Relaxed structures from a DFT study of the fcc Cu(111) / CsCl-type NiAl(110) junction

They can include metastable forms and reference structures, such as a clean host or a free molecule. Learned potentials proposed many of the starting structures, and made any amorphous part.

The stack (Al40Cu80Ni40), relaxed in r2SCAN under constraints:
160
Lattice="6.8521 0 0 -2.1248 13.2344 0 0 0 32" pbc="T T F"
Cu 5.219 0.293 6.5
Cu 0.804 1.12 6.5
Cu 3.241 1.947 6.5
Cu 5.677 2.774 6.5
Cu 1.262 3.601 6.5
Cu 3.699 4.428 6.5
Cu -0.717 5.255 6.5
Cu 1.72 6.083 6.5
Cu 4.157 6.91 6.5
Cu -0.259 7.737 6.5
Cu 2.178 8.564 6.5
Cu 4.615 9.391 6.5
Cu 0.2 10.218 6.5
Cu 2.636 11.045 6.5
Cu -1.779 11.873 6.5
Cu 0.658 12.7 6.5
Cu 3.78 0.565 8.546
Cu 6.216 1.392 8.546
Cu 1.801 2.219 8.546
Cu 4.238 3.046 8.546
Cu -0.178 3.873 8.546
Cu 2.259 4.701 8.546
Cu 4.696 5.528 8.546
Cu 0.281 6.355 8.546
Cu 2.717 7.182 8.546
Cu 5.154 8.009 8.546
Cu 0.739 8.836 8.546
Cu 3.175 9.664 8.546
Cu -1.24 10.491 8.546
Cu 1.197 11.318 8.546
Cu 3.633 12.145 8.546
Cu -0.782 12.972 8.546
Cu 6.77 0.016 10.576
Cu 2.353 0.837 10.569
Cu 4.799 1.657 10.57
Cu 0.397 2.497 10.57
Cu 2.821 3.322 10.575
Cu 5.243 4.138 10.576
Cu 0.825 4.974 10.586
Cu 3.248 5.795 10.593
Cu 5.673 6.61 10.589
Cu 1.262 7.447 10.599
Cu 3.688 8.279 10.598
Cu -0.736 9.091 10.585
Cu 1.714 9.923 10.593
Cu 4.16 10.762 10.596
Cu -0.253 11.58 10.58
Cu 2.197 12.41 10.576
Cu 5.334 0.268 12.611
Cu 0.947 1.14 12.629
Cu 3.393 1.946 12.592
Cu 5.857 2.745 12.582
Cu 1.434 3.614 12.625
Cu 3.835 4.428 12.639
Cu -0.595 5.209 12.632
Cu 4.226 6.907 12.645
Cu -0.209 7.691 12.63
Cu 0.205 10.17 12.617
Cu 2.669 11.016 12.63
Cu -1.71 11.892 12.631
Cu 0.734 12.694 12.591
Cu 1.828 6.066 12.665
Cu 2.219 8.542 12.674
Cu 4.63 9.394 12.663
Cu 3.884 0.534 14.613
Cu 4.544 3.041 14.594
Cu 1.074 11.282 14.597
Cu 6.356 1.306 14.677
Cu 2.093 2.308 14.673
Cu 0.075 3.76 14.682
Cu 4.883 5.574 14.676
Cu 0.38 6.285 14.683
Cu 5.204 8.064 14.678
Cu 0.699 8.767 14.695
Cu -1.318 10.576 14.69
Cu 3.573 12.056 14.675
Cu -0.702 13.049 14.677
Cu 2.508 4.734 14.782
Cu 2.799 7.188 14.754
Cu 3.087 9.641 14.789
Al 1.504 1.371 16.819
Al 3.737 3.101 16.83
Al -0.755 4.767 16.769
Al 1.613 6.359 16.818
Ni -0.635 7.21 16.832
Al 3.967 8.081 16.818
Al -0.515 9.654 16.787
Al 1.828 11.352 16.843
Al 4.036 13.062 16.827
Ni 6.046 2.321 16.867
Ni 1.473 3.842 16.864
Ni 3.845 5.607 16.883
Ni 1.74 8.844 16.896
Ni 4.097 10.588 16.864
Ni -0.493 12.101 16.88
Ni 3.83 0.613 16.97
Ni 4.981 3.93 18.836
Al 2.706 4.73 18.848
Ni 0.444 5.555 18.833
Al 5.048 6.403 18.846
Al 0.525 8.031 18.848
Ni 5.126 8.879 18.839
Ni 0.585 10.509 18.845
Ni 0.413 0.601 18.88
Al 4.984 1.453 18.884
Ni 2.677 2.239 18.87
Al 0.401 3.079 18.869
Ni 2.788 7.219 18.854
Al 2.864 9.712 18.856
Al -1.694 11.357 18.876
Ni 2.882 12.203 18.878
Al 0.572 12.989 18.886
Ni 3.842 0.605 20.914
Al 1.562 1.431 20.91
Ni 6.137 2.261 20.919
Al 3.86 3.09 20.894
Ni 1.584 3.911 20.899
Al -0.689 4.742 20.891
Ni 3.892 5.568 20.883
Al 1.622 6.391 20.889
Ni -0.644 7.221 20.891
Al 3.941 8.049 20.891
Ni 1.67 8.875 20.886
Al -0.601 9.7 20.894
Ni 3.977 10.531 20.905
Al 1.7 11.353 20.898
Ni -0.578 12.182 20.921
Al 3.997 13.013 20.912
Ni 0.415 0.606 22.933
Al 4.993 1.433 22.933
Ni 2.719 2.26 22.933
Al 0.445 3.087 22.933
Ni 5.023 3.914 22.933
Al 2.749 4.741 22.933
Ni 0.475 5.569 22.933
Al 5.053 6.396 22.933
Ni 2.779 7.223 22.933
Al 0.505 8.05 22.933
Ni 5.083 8.877 22.933
Al 2.809 9.704 22.933
Ni 0.535 10.531 22.933
Al -1.74 11.359 22.933
Ni 2.838 12.186 22.933
Al 0.564 13.013 22.933
Ni 3.841 0.606 24.972
Al 1.567 1.433 24.972
Ni 6.145 2.26 24.972
Al 3.871 3.087 24.972
Ni 1.597 3.914 24.972
Al -0.677 4.741 24.972
Ni 3.901 5.569 24.972
Al 1.627 6.396 24.972
Ni -0.647 7.223 24.972
Al 3.931 8.05 24.972
Ni 1.657 8.877 24.972
Al -0.617 9.704 24.972
Ni 3.961 10.531 24.972
Al 1.687 11.359 24.972
Ni -0.588 12.186 24.972
Al 3.99 13.013 24.972

The stack (Al40Cu80Ni40), relaxed in r2SCAN under constraints:
160
Lattice="6.8521 0 0 -2.1248 13.2344 0 0 0 32" pbc="T T F"
Cu 5.219 0.293 6.5
Cu 0.804 1.12 6.5
Cu 3.241 1.947 6.5
Cu 5.677 2.774 6.5
Cu 1.262 3.601 6.5
Cu 3.699 4.428 6.5
Cu -0.717 5.255 6.5
Cu 1.72 6.083 6.5
Cu 4.157 6.91 6.5
Cu -0.259 7.737 6.5
Cu 2.178 8.564 6.5
Cu 4.615 9.391 6.5
Cu 0.2 10.218 6.5
Cu 2.636 11.045 6.5
Cu -1.779 11.873 6.5
Cu 0.658 12.7 6.5
Cu 3.78 0.565 8.546
Cu 6.216 1.392 8.546
Cu 1.801 2.219 8.546
Cu 4.238 3.046 8.546
Cu -0.178 3.873 8.546
Cu 2.259 4.701 8.546
Cu 4.696 5.528 8.546
Cu 0.281 6.355 8.546
Cu 2.717 7.182 8.546
Cu 5.154 8.009 8.546
Cu 0.739 8.836 8.546
Cu 3.175 9.664 8.546
Cu -1.24 10.491 8.546
Cu 1.197 11.318 8.546
Cu 3.633 12.145 8.546
Cu -0.782 12.972 8.546
Cu 6.785 0.01 10.573
Cu 2.367 0.844 10.574
Cu 4.786 1.654 10.581
Cu 0.363 2.488 10.584
Cu 2.793 3.317 10.594
Cu 5.214 4.128 10.593
Cu 0.799 4.96 10.594
Cu 3.235 5.798 10.601
Cu 5.66 6.615 10.588
Cu 1.253 7.436 10.584
Cu 3.707 8.279 10.596
Cu -0.705 9.106 10.583
Cu 1.74 9.925 10.572
Cu 4.19 10.765 10.576
Cu -0.226 11.597 10.569
Cu 2.214 12.407 10.571
Cu 5.389 0.254 12.594
Cu 0.98 1.113 12.611
Cu 3.383 1.958 12.647
Cu 5.79 2.729 12.641
Cu 1.364 3.567 12.65
Cu -0.674 5.222 12.628
Cu -0.245 7.712 12.623
Cu 2.207 8.514 12.61
Cu 4.695 9.398 12.635
Cu 0.296 10.239 12.595
Cu 2.753 11.012 12.601
Cu -1.629 11.877 12.627
Cu 0.816 12.719 12.606
Cu 3.769 4.427 12.662
Cu 1.758 6.044 12.654
Cu 4.18 6.911 12.678
Cu 4.105 0.634 14.636
Cu 6.489 1.276 14.645
Cu 0.66 8.87 14.594
Cu 3.113 9.534 14.63
Cu 1.353 11.377 14.631
Cu 4.424 3.125 14.729
Cu -0.079 3.834 14.659
Cu 2.294 4.658 14.738
Cu 4.747 5.581 14.712
Cu 0.248 6.342 14.664
Cu 5.099 8.064 14.729
Cu -1.148 10.506 14.683
Cu 3.799 12.021 14.661
Cu -0.524 12.997 14.691
Cu 2.022 2.186 14.761
Cu 2.617 7.103 14.772
Al 3.254 0.25 16.828
Al 5.594 1.995 16.775
Al 1.125 3.573 16.799
Ni 5.717 4.447 16.84
Al 3.481 5.278 16.824
Al -1.019 6.891 16.795
Al 1.333 8.504 16.836
Al 3.57 10.296 16.839
Al -1.087 11.859 16.816
Ni 1.003 1.093 16.857
Ni 3.343 2.762 16.893
Ni 1.243 6.026 16.874
Ni 3.621 7.819 16.873
Ni -0.972 9.358 16.868
Ni 3.444 12.79 16.891
Ni 1.22 10.973 16.953
Ni 4.493 1.126 18.842
Ni -0.042 2.772 18.827
Al 4.557 3.607 18.845
Ni 2.296 4.422 18.847
Al 0.037 5.242 18.847
Ni 4.638 6.089 18.846
Al 2.376 6.909 18.847
Ni 0.098 7.714 18.845
Al 6.775 0.3 18.869
Al 2.219 1.931 18.857
Al 4.68 8.576 18.875
Ni 2.396 9.397 18.869
Al 0.088 10.193 18.894
Ni 4.666 11.06 18.882
Al 2.37 11.88 18.874
Ni 0.069 12.677 18.875
Al 3.377 0.294 20.897
Ni 1.1 1.118 20.907
Al 5.679 1.947 20.889
Ni 3.408 2.773 20.884
Al 1.137 3.598 20.889
Ni 5.723 4.423 20.89
Al 3.455 5.253 20.89
Ni 1.185 6.081 20.887
Al -1.086 6.904 20.895
Ni 3.492 7.736 20.896
Al 1.217 8.558 20.897
Ni -1.061 9.386 20.925
Al 3.513 10.217 20.907
Ni 1.235 11.045 20.915
Al -1.045 11.871 20.914
Ni 3.529 12.699 20.912
Al -0.038 0.29 22.933
Ni 4.54 1.117 22.933
Al 2.266 1.945 22.933
Ni -0.008 2.772 22.933
Al 4.57 3.599 22.933
Ni 2.296 4.426 22.933
Al 0.022 5.253 22.933
Ni 4.6 6.08 22.933
Al 2.326 6.907 22.933
Ni 0.052 7.735 22.933
Al 4.63 8.562 22.933
Ni 2.356 9.389 22.933
Al 0.082 10.216 22.933
Ni 4.66 11.043 22.933
Al 2.386 11.87 22.933
Ni 0.112 12.698 22.933
Al 3.388 0.29 24.971
Ni 1.114 1.117 24.971
Al 5.692 1.945 24.971
Ni 3.418 2.772 24.971
Al 1.144 3.599 24.971
Ni 5.722 4.426 24.971
Al 3.448 5.253 24.971
Ni 1.174 6.08 24.971
Al -1.1 6.907 24.971
Ni 3.478 7.735 24.971
Al 1.204 8.562 24.971
Ni -1.07 9.389 24.971
Al 3.508 10.216 24.971
Ni 1.234 11.043 24.971
Al -1.04 11.87 24.971
Ni 3.538 12.698 24.971

The stack (Al40Cu80Ni40), relaxed in r2SCAN under constraints:
160
Lattice="6.8521 0 0 -2.1248 13.2344 0 0 0 32" pbc="T T F"
Cu 5.219 0.293 6.5
Cu 0.804 1.12 6.5
Cu 3.241 1.947 6.5
Cu 5.677 2.774 6.5
Cu 1.262 3.601 6.5
Cu 3.699 4.428 6.5
Cu -0.717 5.255 6.5
Cu 1.72 6.083 6.5
Cu 4.157 6.91 6.5
Cu -0.259 7.737 6.5
Cu 2.178 8.564 6.5
Cu 4.615 9.391 6.5
Cu 0.2 10.218 6.5
Cu 2.636 11.045 6.5
Cu -1.779 11.873 6.5
Cu 0.658 12.7 6.5
Cu 3.78 0.565 8.546
Cu 6.216 1.392 8.546
Cu 1.801 2.219 8.546
Cu 4.238 3.046 8.546
Cu -0.178 3.873 8.546
Cu 2.259 4.701 8.546
Cu 4.696 5.528 8.546
Cu 0.281 6.355 8.546
Cu 2.717 7.182 8.546
Cu 5.154 8.009 8.546
Cu 0.739 8.836 8.546
Cu 3.175 9.664 8.546
Cu -1.24 10.491 8.546
Cu 1.197 11.318 8.546
Cu 3.633 12.145 8.546
Cu -0.782 12.972 8.546
Cu 2.317 0.827 10.599
Cu 4.752 1.665 10.6
Cu 0.33 2.477 10.583
Cu 2.782 3.304 10.583
Cu 5.24 4.148 10.591
Cu 0.826 4.972 10.575
Cu 3.271 5.794 10.565
Cu 5.718 6.634 10.571
Cu 1.296 7.463 10.568
Cu 3.734 8.273 10.573
Cu -0.674 9.113 10.576
Cu 1.753 9.941 10.582
Cu 4.172 10.753 10.584
Cu -0.248 11.587 10.591
Cu 2.179 12.414 10.599
Cu 4.603 13.227 10.593
Cu 0.827 1.086 12.629
Cu 1.284 3.57 12.602
Cu 3.76 4.393 12.597
Cu -0.602 5.278 12.625
Cu 1.841 6.106 12.581
Cu 4.303 6.882 12.6
Cu -0.096 7.75 12.628
Cu 2.341 8.575 12.613
Cu 4.783 9.354 12.6
Cu 0.361 10.216 12.633
Cu -1.689 11.825 12.642
Cu 5.263 0.298 12.655
Cu 3.266 1.919 12.664
Cu 5.7 2.784 12.67
Cu 2.753 11.05 12.658
Cu 0.735 12.673 12.665
Cu 2.229 4.702 14.544
Cu 4.71 5.402 14.627
Cu 2.944 7.2 14.633
Cu 3.483 9.702 14.639
Cu 6.212 1.458 14.704
Cu 1.716 2.196 14.676
Cu -0.203 3.954 14.697
Cu 0.464 6.411 14.684
Cu 5.366 7.905 14.681
Cu 1.028 8.882 14.704
Cu -1.004 10.38 14.672
Cu 3.752 12.224 14.703
Cu -0.753 12.928 14.668
Cu 3.77 0.539 14.753
Cu 4.12 2.987 14.768
Cu 1.376 11.314 14.79
Ni 0.279 0.457 16.84
Al 4.889 1.337 16.825
Al 0.371 2.901 16.807
Al 4.868 6.34 16.828
Al 0.238 7.885 16.807
Al 2.506 9.568 16.822
Al 4.88 11.248 16.761
Al 0.414 12.845 16.815
Ni 2.652 2.085 16.897
Ni 4.986 3.867 16.864
Al 2.672 4.576 16.864
Ni 0.343 5.371 16.882
Ni 4.796 8.812 16.861
Ni 0.267 10.348 16.87
Ni 2.643 12.086 16.891
Ni 2.519 7.062 16.953
Ni 3.749 10.409 18.831
Ni -0.778 12.04 18.827
Ni 3.693 0.473 18.856
Al 1.426 1.28 18.852
Ni 6.021 2.13 18.854
Al 3.755 2.963 18.859
Ni 1.462 3.754 18.86
Al 6.033 4.613 18.885
Ni 3.748 5.453 18.876
Al 1.435 6.237 18.894
Ni -0.843 7.096 18.873
Al 3.724 7.932 18.868
Ni 1.428 8.725 18.866
Al -0.838 9.568 18.862
Al 1.482 11.215 18.852
Al 3.827 12.886 18.852
Ni 0.25 0.468 20.896
Al 4.832 1.298 20.896
Ni 2.56 2.124 20.892
Al 0.287 2.948 20.902
Ni 4.862 3.78 20.91
Al 2.585 4.604 20.902
Ni 0.304 5.43 20.929
Al 4.879 6.263 20.91
Ni 2.599 7.091 20.913
Al 0.32 7.915 20.909
Ni 4.896 8.743 20.909
Al 2.623 9.573 20.892
Ni 0.348 10.395 20.897
Al 4.93 11.224 20.889
Ni 2.661 12.051 20.885
Al 0.391 12.874 20.89
Ni 3.668 0.47 22.935
Al 1.394 1.298 22.935
Ni 5.972 2.125 22.935
Al 3.698 2.952 22.935
Ni 1.424 3.779 22.935
Al 6.002 4.606 22.935
Ni 3.728 5.433 22.935
Al 1.454 6.261 22.935
Ni -0.82 7.088 22.935
Al 3.758 7.915 22.935
Ni 1.484 8.742 22.935
Al -0.79 9.569 22.935
Ni 3.788 10.396 22.935
Al 1.514 11.223 22.935
Ni -0.76 12.051 22.935
Al 3.818 12.878 22.935
Ni 0.242 0.47 24.973
Al 4.82 1.298 24.973
Ni 2.546 2.125 24.973
Al 0.272 2.952 24.973
Ni 4.85 3.779 24.973
Al 2.576 4.606 24.973
Ni 0.302 5.433 24.973
Al 4.88 6.261 24.973
Ni 2.606 7.088 24.973
Al 0.332 7.915 24.973
Ni 4.91 8.742 24.973
Al 2.636 9.569 24.973
Ni 0.362 10.396 24.973
Al 4.94 11.223 24.973
Ni 2.666 12.051 24.973
Al 0.392 12.878 24.973

The stack (Al40Cu79Ni40), relaxed in r2SCAN under constraints:
159
Lattice="6.8521 0 0 -2.1248 13.2344 0 0 0 32" pbc="T T F"
Cu 5.219 0.293 6.5
Cu 0.804 1.12 6.5
Cu 3.241 1.947 6.5
Cu 5.677 2.774 6.5
Cu 1.262 3.601 6.5
Cu 3.699 4.428 6.5
Cu -0.717 5.255 6.5
Cu 1.72 6.083 6.5
Cu 4.157 6.91 6.5
Cu -0.259 7.737 6.5
Cu 2.178 8.564 6.5
Cu 4.615 9.391 6.5
Cu 0.2 10.218 6.5
Cu 2.636 11.045 6.5
Cu -1.779 11.873 6.5
Cu 0.658 12.7 6.5
Cu 3.78 0.565 8.546
Cu 6.216 1.392 8.546
Cu 1.801 2.219 8.546
Cu 4.238 3.046 8.546
Cu -0.178 3.873 8.546
Cu 2.259 4.701 8.546
Cu 4.696 5.528 8.546
Cu 0.281 6.355 8.546
Cu 2.717 7.182 8.546
Cu 5.154 8.009 8.546
Cu 0.739 8.836 8.546
Cu 3.175 9.664 8.546
Cu -1.24 10.491 8.546
Cu 1.197 11.318 8.546
Cu 3.633 12.145 8.546
Cu -0.782 12.972 8.546
Cu 6.736 0.021 10.592
Cu 2.316 0.836 10.591
Cu 4.77 1.658 10.591
Cu 0.368 2.505 10.589
Cu 2.818 3.317 10.585
Cu 5.252 4.139 10.574
Cu 0.849 4.982 10.563
Cu 3.28 5.793 10.577
Cu 5.708 6.615 10.57
Cu 1.299 7.449 10.58
Cu 3.719 8.274 10.586
Cu -0.716 9.093 10.581
Cu 1.72 9.925 10.591
Cu 4.146 10.759 10.595
Cu -0.275 11.576 10.588
Cu 2.167 12.409 10.591
Cu 5.235 0.273 12.646
Cu 3.326 1.945 12.636
Cu 5.746 2.759 12.629
Cu 1.416 3.638 12.613
Cu 3.862 4.409 12.632
Cu -0.55 5.213 12.592
Cu 1.905 6.076 12.632
Cu 4.318 6.889 12.621
Cu -0.109 7.684 12.598
Cu 2.308 8.545 12.642
Cu 4.689 9.386 12.646
Cu 0.243 10.163 12.628
Cu -1.764 11.894 12.63
Cu 0.654 12.68 12.619
Cu 0.833 1.169 12.67
Cu 2.669 11.018 12.651
Cu 1.933 2.354 14.641
Cu -0.04 3.731 14.626
Cu 5.005 5.508 14.636
Cu 5.397 8.051 14.626
Cu 1.112 11.254 14.646
Cu 3.626 0.513 14.662
Cu 5.998 1.373 14.726
Cu 2.602 4.751 14.711
Cu 0.521 6.243 14.662
Cu 2.996 7.213 14.707
Cu 0.896 8.713 14.668
Cu -1.242 10.598 14.666
Cu 3.533 12.128 14.717
Cu -0.882 13.086 14.684
Cu 3.254 9.669 14.772
Al 4.309 3.075 16.372
Al -0.169 9.683 16.716
Al 2.083 1.34 16.782
Ni -0.219 2.317 16.847
Ni 1.984 3.816 16.841
Al -0.315 4.79 16.758
Al 1.968 6.346 16.771
Ni -0.282 7.244 16.798
Al 4.298 8.05 16.781
Al 2.211 11.342 16.791
Ni -0.067 12.121 16.806
Al 4.527 13.034 16.786
Ni 4.427 0.625 16.881
Ni 4.2 5.54 16.86
Ni 2.071 8.822 16.854
Ni 4.439 10.562 16.85
Ni 0.907 0.597 18.818
Al 5.481 1.446 18.833
Ni 3.207 2.25 18.76
Al 0.886 3.073 18.844
Ni 5.418 3.898 18.753
Al 3.145 4.703 18.818
Ni 0.864 5.545 18.803
Al 5.448 6.385 18.798
Ni 3.176 7.193 18.811
Al 0.913 8.026 18.812
Ni -1.336 8.871 18.782
Al 3.253 9.69 18.813
Ni 0.988 10.506 18.784
Al -1.262 11.35 18.816
Ni 3.328 12.186 18.822
Al 1.054 12.993 18.806
Al 2.033 1.427 20.84
Al 4.313 3.076 20.836
Al -0.26 4.722 20.836
Ni 4.323 5.557 20.848
Al 2.048 6.38 20.849
Ni -0.225 7.202 20.846
Al 4.364 8.039 20.84
Ni 2.092 8.86 20.843
Al -0.176 9.69 20.841
Ni 4.407 10.521 20.845
Al 2.136 11.342 20.842
Ni -0.128 12.18 20.849
Ni 4.301 0.591 20.854
Ni -0.253 2.246 20.876
Ni 2.028 3.903 20.871
Al 4.451 13.001 20.855
Ni 0.856 0.593 22.883
Al 5.434 1.421 22.883
Ni 3.16 2.248 22.883
Al 0.886 3.075 22.883
Ni 5.464 3.902 22.883
Al 3.19 4.729 22.883
Ni 0.915 5.556 22.883
Al 5.493 6.384 22.883
Ni 3.219 7.211 22.883
Al 0.945 8.038 22.883
Ni -1.329 8.865 22.883
Al 3.249 9.692 22.883
Ni 0.975 10.519 22.883
Al -1.299 11.346 22.883
Ni 3.279 12.174 22.883
Al 1.005 13.001 22.883
Ni 4.282 0.593 24.922
Al 2.008 1.421 24.922
Ni -0.266 2.248 24.922
Al 4.312 3.075 24.922
Ni 2.038 3.902 24.922
Al -0.237 4.729 24.922
Ni 4.341 5.556 24.922
Al 2.067 6.384 24.922
Ni -0.207 7.211 24.922
Al 4.371 8.038 24.922
Ni 2.097 8.865 24.922
Al -0.177 9.692 24.922
Ni 4.401 10.519 24.922
Al 2.127 11.346 24.922
Ni -0.147 12.174 24.922
Al 4.431 13.001 24.922

The stack (Al40Cu79Ni40), relaxed in r2SCAN under constraints:
159
Lattice="6.8521 0 0 -2.1248 13.2344 0 0 0 32" pbc="T T F"
Cu 5.219 0.293 6.5
Cu 0.804 1.12 6.5
Cu 3.241 1.947 6.5
Cu 5.677 2.774 6.5
Cu 1.262 3.601 6.5
Cu 3.699 4.428 6.5
Cu -0.717 5.255 6.5
Cu 1.72 6.083 6.5
Cu 4.157 6.91 6.5
Cu -0.259 7.737 6.5
Cu 2.178 8.564 6.5
Cu 4.615 9.391 6.5
Cu 0.2 10.218 6.5
Cu 2.636 11.045 6.5
Cu -1.779 11.873 6.5
Cu 0.658 12.7 6.5
Cu 3.78 0.565 8.546
Cu 6.216 1.392 8.546
Cu 1.801 2.219 8.546
Cu 4.238 3.046 8.546
Cu -0.178 3.873 8.546
Cu 2.259 4.701 8.546
Cu 4.696 5.528 8.546
Cu 0.281 6.355 8.546
Cu 2.717 7.182 8.546
Cu 5.154 8.009 8.546
Cu 0.739 8.836 8.546
Cu 3.175 9.664 8.546
Cu -1.24 10.491 8.546
Cu 1.197 11.318 8.546
Cu 3.633 12.145 8.546
Cu -0.782 12.972 8.546
Cu 6.75 0.013 10.602
Cu 2.317 0.82 10.571
Cu 4.818 1.673 10.58
Cu 0.389 2.502 10.6
Cu 2.833 3.301 10.551
Cu 5.279 4.146 10.574
Cu 0.845 4.984 10.571
Cu 3.269 5.77 10.561
Cu 5.697 6.616 10.581
Cu 1.271 7.465 10.582
Cu 3.695 8.265 10.593
Cu -0.735 9.088 10.593
Cu 1.709 9.949 10.581
Cu 4.144 10.742 10.605
Cu -0.277 11.57 10.575
Cu 2.181 12.433 10.594
Cu 3.349 1.85 12.541
Cu 1.506 3.651 12.592
Cu 3.894 4.343 12.596
Cu -0.531 5.261 12.644
Cu 1.905 6.113 12.597
Cu 4.249 6.833 12.594
Cu -0.177 7.682 12.648
Cu 2.227 8.616 12.623
Cu 0.211 10.153 12.62
Cu 2.665 11.072 12.639
Cu -1.76 11.861 12.628
Cu 0.649 12.646 12.605
Cu 5.293 0.319 12.66
Cu 0.875 1.196 12.696
Cu 5.851 2.817 12.68
Cu 4.652 9.304 12.7
Cu 2.989 7.53 14.649
Cu -1.256 10.494 14.64
Cu -0.925 13.076 14.649
Cu 3.582 0.369 14.681
Cu 3.31 2.798 14.68
Cu 5.409 4.311 14.701
Cu 3.058 5.16 14.713
Cu 0.763 6.046 14.701
Cu 5.402 6.921 14.7
Cu 0.728 8.65 14.707
Cu 3.208 9.883 14.739
Cu 1.072 11.193 14.665
Cu 3.594 12.261 14.699
Cu 5.8 1.595 14.798
Cu 0.829 3.316 14.811
Al 2.119 1.631 16.576
Al 4.494 8.351 16.589
Ni 4.465 5.818 16.745
Al -0.042 9.932 16.732
Al 6.703 0.057 16.756
Al 4.461 3.316 16.777
Ni 2.167 4.101 16.792
Al -0.117 4.95 16.751
Al 2.164 6.594 16.753
Ni -0.106 7.426 16.796
Ni 2.192 9.059 16.807
Ni 4.53 10.822 16.812
Al 2.285 11.599 16.752
Ni 0.025 12.397 16.79
Ni 4.438 0.869 16.871
Ni -0.131 2.509 16.919
Ni 3.357 7.461 18.739
Ni -1.22 9.098 18.736
Al 3.267 0.003 18.791
Ni 1.017 0.849 18.771
Al 5.571 1.665 18.841
Ni 3.279 2.471 18.771
Al 1.033 3.324 18.818
Ni 5.595 4.151 18.817
Al 3.322 4.972 18.768
Ni 1.041 5.793 18.791
Al 5.611 6.626 18.77
Al 1.062 8.271 18.787
Al 3.373 9.93 18.77
Ni 1.102 10.755 18.764
Al -1.158 11.593 18.784
Ni 3.427 12.416 18.788
Al 6.697 0.008 20.822
Ni 4.417 0.823 20.839
Al 2.144 1.662 20.825
Al 4.437 3.311 20.825
Ni 2.174 4.155 20.828
Al -0.104 4.976 20.833
Ni 4.474 5.791 20.811
Al 2.204 6.634 20.811
Ni -0.078 7.453 20.826
Al 4.499 8.279 20.806
Ni 2.223 9.111 20.824
Al -0.054 9.93 20.808
Ni 4.53 10.76 20.819
Al 2.257 11.582 20.818
Ni -0.015 12.414 20.823
Ni -0.131 2.492 20.853
Al 3.261 0.007 22.856
Ni 0.987 0.835 22.856
Al 5.565 1.662 22.856
Ni 3.291 2.489 22.856
Al 1.017 3.316 22.856
Ni 5.595 4.143 22.856
Al 3.321 4.97 22.856
Ni 1.047 5.797 22.856
Al 5.625 6.625 22.856
Ni 3.351 7.452 22.856
Al 1.077 8.279 22.856
Ni -1.197 9.106 22.856
Al 3.381 9.933 22.856
Ni 1.107 10.76 22.856
Al -1.167 11.588 22.856
Ni 3.411 12.415 22.856
Al 6.687 0.007 24.895
Ni 4.413 0.835 24.895
Al 2.139 1.662 24.895
Ni -0.135 2.489 24.895
Al 4.443 3.316 24.895
Ni 2.169 4.143 24.895
Al -0.105 4.97 24.895
Ni 4.473 5.797 24.895
Al 2.199 6.625 24.895
Ni -0.075 7.452 24.895
Al 4.503 8.279 24.895
Ni 2.229 9.106 24.895
Al -0.045 9.933 24.895
Ni 4.533 10.76 24.895
Al 2.259 11.588 24.895
Ni -0.015 12.415 24.895
